Relaxed surfaces of MgNi2V2O8 (Cmce)

Miller indices refer to the conventional cell with roughly a = 6.0 Å, b = 11.4 Å, c = 8.2 Å. A slab's termination, or an adsorbate's site, needn't be the most stable one. Unless it was free, the lattice is the bulk crystal's, which may come from another functional.

A (110) slab (4 Mg, 8 Ni, 32 O and 8 V atoms), relaxed in r2SCAN:
52
Lattice="6.4057 0 0 0 8.2215 0 0 0 26.1617" pbc="T T F"
O 0.142 3.877 7.134
O 4.706 2.106 7.93
V 6.048 3.061 8.399
O 2.7 4.243 8.535
Ni 2.989 2.37 8.589
O 1.057 1.913 8.995
O 0.918 6.312 9.213
Mg 0.761 0.011 9.338
O 5.528 4.168 9.674
V 2.138 5.162 9.793
Ni 5.4 6.1 9.837
O 5.266 8.128 9.873
O 3.351 1.848 10.449
O 3.502 6.037 10.446
O 1.478 4.095 10.97
V 4.648 0.932 11.101
Ni 1.501 2.08 11.101
O 1.351 0.056 11.246
O 5.905 2.048 11.718
Mg 5.933 4.091 11.689
O 5.94 6.146 11.814
Ni 3.937 6.163 12.393
O 4.091 8.195 12.374
O 3.985 4.128 12.493
V 0.778 7.262 12.483
O 1.974 2.241 13.042
O 2.083 6.351 13.121
O 0.071 0.017 13.669
V 3.279 3.151 13.679
Ni 0.119 2.053 13.769
O 6.371 4.084 13.788
O 4.522 2.035 14.348
O 4.557 6.159 14.444
Mg 4.529 8.201 14.473
O 2.706 4.167 14.916
V 5.814 5.042 15.061
Ni 2.555 6.191 15.061
O 2.578 8.206 15.193
O 0.555 1.926 15.716
O 0.705 5.959 15.713
Ni 5.063 1.989 16.326
O 5.196 4.017 16.289
V 1.918 1.051 16.37
O 4.934 0.057 16.488
Mg 3.296 4.122 16.825
O 3.138 2.201 16.949
O 2.999 6.024 17.167
O 1.356 0.132 17.627
Ni 1.068 6.48 17.574
V 4.414 7.172 17.764
O 5.756 6.217 18.233
O 3.914 7.989 19.027

A (130) slab (8 Mg, 16 Ni, 64 O and 16 V atoms), relaxed in r2SCAN:
104
Lattice="8.2215 0 0 0 10.5673 0 0 0 28.9136" pbc="T T F"
O 0.106 5.231 7.385
O 6.241 6.896 7.4
Ni 1.665 4.55 7.925
O 2.065 2.771 8.087
O 0.394 0.641 8.45
V 7.335 6.274 8.361
O 0.18 7.65 8.914
O 5.855 9.481 8.896
Mg 7.753 9.521 9.019
V 1.085 1.957 9.207
O 3.815 7.682 9.191
Ni 1.994 7.313 9.425
O 2.279 5.386 9.527
O 6.5 5.337 9.65
O 8.219 3.102 9.929
V 4.863 8.72 9.998
O 4.245 3.429 10.098
Ni 6.272 3.425 10.093
O 2.166 1.369 10.521
Mg 4.199 1.384 10.618
O 6.174 1.464 10.609
O 3.905 9.995 10.704
V 3.216 4.61 10.784
O 0.008 10.114 10.902
Ni 1.992 9.978 11.08
O 5.886 7.938 11.223
O 1.853 8.016 11.238
Ni 6.184 5.996 11.501
O 4.137 5.769 11.575
V 7.261 0.698 11.727
O 0.009 6.012 11.714
Mg 0.044 3.922 11.967
O 2.081 3.919 11.985
O 6.222 3.932 12.066
O 0.06 1.886 12.396
Ni 2.075 1.896 12.532
O 4.093 2.059 12.527
V 0.959 7.194 12.468
O 2.207 10.51 12.948
O 6.329 10.456 12.933
Ni 6.152 8.485 13.146
V 5.11 3.187 13.276
O 8.189 8.317 13.255
O 4.121 8.526 13.377
O 2.091 6.444 13.637
O 6.149 6.448 13.602
Mg 4.12 6.45 13.63
O 4.111 4.388 13.939
O 0.05 4.564 13.995
Ni 2.072 4.405 14.069
V 3.155 9.697 14.133
O 1.909 2.439 14.431
O 6.02 2.374 14.483
Ni 6.182 0.407 14.845
V 7.266 5.682 14.781
O 4.16 0.248 14.919
O 0 0.424 14.976
Mg 0.01 8.929 15.285
O 2.038 8.931 15.313
O 6.202 8.936 15.277
O 0.01 6.853 15.538
V 0.999 1.625 15.639
O 4.078 7.062 15.659
Ni 2.041 6.895 15.768
O 2.218 4.924 15.982
O 6.318 4.869 15.966
O 8.204 2.753 16.387
Ni 6.185 2.917 16.382
V 5.07 8.186 16.447
O 4.17 2.926 16.519
O 2.112 0.88 16.848
Mg 4.155 0.89 16.947
O 6.192 0.894 16.929
V 3.15 4.114 17.187
O 4.12 9.367 17.2
O 0.027 9.61 17.339
Ni 2.073 9.384 17.413
O 1.775 7.441 17.691
O 5.964 7.363 17.676
Ni 6.103 5.401 17.835
O 4.119 5.266 18.013
V 7.327 0.202 18.131
O 8.016 5.384 18.211
O 2.063 3.348 18.306
Mg 0.088 3.428 18.296
O 6.276 3.444 18.394
O 0.135 1.384 18.817
Ni 2.161 1.387 18.821
V 0.752 6.659 18.916
O 4.108 1.711 18.986
O 2.39 10.043 19.265
O 6.39 9.993 19.387
Ni 6.105 8.066 19.49
V 5.196 2.855 19.708
O 7.926 7.698 19.723
Mg 3.642 5.859 19.896
O 1.744 5.899 20.018
O 4.291 7.729 20
O 4.505 4.171 20.465
V 3.225 9.106 20.553
O 6.176 2.041 20.827
Ni 5.775 0.262 20.99
O 2.13 8.484 21.514
O 4.216 10.149 21.53

A (131) slab (8 Mg, 16 Ni, 64 O and 16 V atoms), relaxed in r2SCAN:
104
Lattice="10.1444 0 0 4.9223 9.1867 0 0 0 27.9572" pbc="T T F"
O 8.38 6.81 7.368
O 5.142 3.156 8.018
Ni 4.406 4.83 8.03
O 5.471 6.287 8.097
O 10.831 6.266 8.296
V 9.179 6.56 8.716
O 6.283 8.775 8.83
O 7.516 2.238 9.182
O 2.385 2.437 9.221
O 3.069 5.067 9.345
Ni 12.297 6.765 9.269
V 5.425 7.458 9.329
Mg 2.978 0.488 9.526
V 5.867 2.719 9.48
O 13.85 7.955 9.459
O 8.425 5.145 9.578
O 9.124 8.096 9.651
Mg 8.43 0.584 9.862
Ni 9.095 3.364 9.955
O 4.859 1.427 10.188
V 2.291 3.739 10.208
O 9.944 1.595 10.446
O 5.816 4.054 10.538
O 10.82 4.147 10.593
O 6.141 6.879 10.826
Ni 10.529 8.81 10.773
O 11.617 7.179 11.052
Ni 7.325 5.289 11.208
O 7.228 0.7 11.433
O 2.295 0.76 11.427
O 3.17 3.409 11.744
O 8.203 3.401 11.79
V 0.695 1.16 11.865
Ni 3.987 1.552 12.146
O 3.831 6.221 12.194
O 8.896 6.222 12.2
Mg 4.813 4.364 12.422
V 7.279 2.034 12.502
Mg 9.862 4.371 12.492
V 12.38 6.681 12.53
O 9.616 8.898 12.484
O 14.947 8.987 12.566
Ni 5.566 7.152 12.743
O 5.678 2.501 12.772
O 10.822 2.545 12.851
O 6.438 5.302 13.175
O 11.495 5.303 13.243
V 8.876 7.546 13.256
O 7.259 7.931 13.584
O 12.364 7.958 13.639
Ni 2.264 3.467 13.655
O 8.028 1.546 13.959
O 3.258 1.758 13.998
O 3.844 4.533 14.318
Ni 13.944 9.024 14.303
O 8.949 4.56 14.373
V 7.331 4.945 14.702
O 4.713 7.188 14.714
O 9.77 7.189 14.783
O 0.464 0.759 15.106
O 5.607 0.803 15.185
Ni 10.642 5.339 15.215
O 11.406 3.504 15.391
V 3.828 5.81 15.427
V 4.006 1.27 15.456
O 6.592 3.593 15.474
Mg 6.346 8.12 15.465
Mg 11.395 8.127 15.535
Ni 7.299 1.752 15.811
O 7.311 6.268 15.757
O 12.377 6.27 15.763
V 10.591 2.145 16.093
O 8.005 9.09 16.167
O 13.038 9.082 16.214
O 8.99 2.544 16.53
O 4.058 2.604 16.524
Ni 8.882 7.202 16.749
O 4.59 5.312 16.905
O 10.067 5.612 17.131
Ni 5.679 3.681 17.185
O 5.388 8.344 17.364
O 10.392 8.437 17.42
O 1.341 1.709 17.512
V 13.917 8.752 17.749
O 6.427 1.877 17.77
Ni 7.112 9.127 18.002
Mg 2.856 2.721 18.095
O 7.084 4.395 18.307
Mg 8.308 2.816 18.431
O 7.782 7.346 18.379
V 5.418 0.585 18.477
O 12.503 4.536 18.498
V 10.783 5.033 18.629
O 13.139 7.424 18.613
O 8.901 0.867 18.736
Ni 3.911 5.726 18.688
O 3.77 1.067 18.775
O 9.924 3.716 19.128
V 7.029 5.931 19.241
O 5.377 6.225 19.661
O 6.144 0.148 19.939
O 10.737 6.203 19.861
Ni 11.802 7.661 19.927
O 7.828 5.681 20.59

A (120) slab (10 Mg, 20 Ni, 80 O and 20 V atoms), relaxed in r2SCAN:
130
Lattice="8.2215 0 0 0 16.4342 0 0 0 24.8694" pbc="T T F"
O 0.073 0.223 7.044
O 3.913 8.445 7.165
O 5.993 10.153 7.19
O 0.412 12.53 7.16
O 3.808 4.177 7.323
O 1.932 6.091 7.265
O 6.28 1.987 7.374
O 2.251 14.502 7.418
Ni 2.252 7.817 7.573
Ni 1.737 16.276 7.551
Mg 7.231 11.424 7.763
V 7.344 1.142 8.19
V 4.932 9.316 8.19
V 3.009 5.162 8.273
V 1.218 13.49 8.274
O 0.218 2.268 9.016
O 3.96 10.499 9.037
O 1.71 8.504 9.243
O 6.468 0.056 9.342
O 2.438 0.254 9.253
O 4.074 6.182 9.254
O 5.849 8.319 9.307
O 6.264 12.462 9.306
O 0.101 14.365 9.256
Ni 2.165 2.233 9.438
O 1.921 4.228 9.409
Mg 8.122 4.182 9.449
Ni 6.024 6.315 9.4
O 8.071 6.386 9.428
Ni 2.006 10.444 9.448
O 0.012 10.684 9.38
O 2.224 12.465 9.363
O 4.329 14.543 9.418
Ni 6.338 14.569 9.396
O 4.097 2.421 9.501
O 6.166 4.35 9.487
Mg 4.245 12.442 9.502
V 0.843 7.419 10.335
V 3.319 15.613 10.309
V 5.076 3.348 10.441
V 7.301 11.565 10.498
Ni 6.28 0.334 11.285
Mg 4.014 6.434 11.324
Ni 6.081 8.53 11.32
O 2.18 14.687 11.326
O 4.264 0.101 11.356
O 6.066 2.288 11.442
O 1.938 2.364 11.395
Ni 2.036 4.376 11.432
O 4.047 4.39 11.36
O 1.972 6.488 11.362
O 6.07 6.471 11.441
O 8.1 8.357 11.353
O 6.313 10.529 11.435
O 2.203 10.589 11.386
O 0.094 12.6 11.359
O 6.319 14.63 11.428
Mg 0.144 14.69 11.384
O 0.084 0.309 11.474
O 0.002 4.542 11.493
O 4.064 8.525 11.481
Ni 2.14 12.589 11.478
O 4.171 12.723 11.484
V 1.051 1.333 12.412
V 7.207 5.494 12.444
V 3.096 9.546 12.426
V 5.162 13.707 12.457
O 2.209 0.41 13.442
O 0.06 2.317 13.386
Ni 6.251 2.451 13.392
O 2.202 4.511 13.434
O 8.174 6.515 13.389
O 1.959 8.569 13.429
O 4.112 10.498 13.377
Ni 6.146 10.664 13.437
O 1.956 12.753 13.428
O 4.195 14.731 13.396
Mg 4.254 0.35 13.486
O 6.291 0.353 13.544
O 4.204 2.439 13.51
O 6.313 4.451 13.484
Ni 1.97 6.51 13.55
O 3.99 6.683 13.516
O 6.082 8.552 13.507
Mg 8.125 8.606 13.545
O 8.157 10.65 13.51
O 6.048 12.676 13.475
O 0.153 14.939 13.514
Ni 2.17 14.706 13.585
V 3.19 3.475 14.372
V 0.966 11.692 14.429
V 4.954 7.621 14.534
V 7.43 15.861 14.561
Mg 0.134 2.598 15.368
Ni 6.117 4.596 15.421
O 3.961 8.654 15.441
O 2.055 10.69 15.383
Mg 4.011 10.859 15.42
O 8.208 12.619 15.369
Ni 6.275 12.807 15.432
O 0.219 0.497 15.452
Ni 2.228 0.471 15.474
O 6.335 2.575 15.507
O 4.122 4.356 15.489
Ni 1.913 8.725 15.47
O 6.032 10.812 15.46
O 2.358 14.984 15.528
O 4.211 0.675 15.614
O 2.153 2.578 15.564
O 5.821 6.535 15.626
O 1.738 6.721 15.563
O 8.185 8.858 15.615
O 6.548 14.786 15.617
O 8.071 4.541 15.832
O 4.329 12.772 15.855
V 5.329 1.55 16.596
V 7.12 9.878 16.597
V 0.821 5.725 16.679
V 3.234 13.899 16.681
Mg 3.12 3.617 17.107
Ni 6.362 7.222 17.296
Ni 5.848 15.199 17.32
O 6.362 0.538 17.452
O 7.918 10.862 17.547
O 2.17 13.054 17.498
O 6.042 8.949 17.604
O 4.523 2.51 17.71
O 1.882 4.887 17.68
O 8.024 6.595 17.704
O 4.184 14.818 17.827
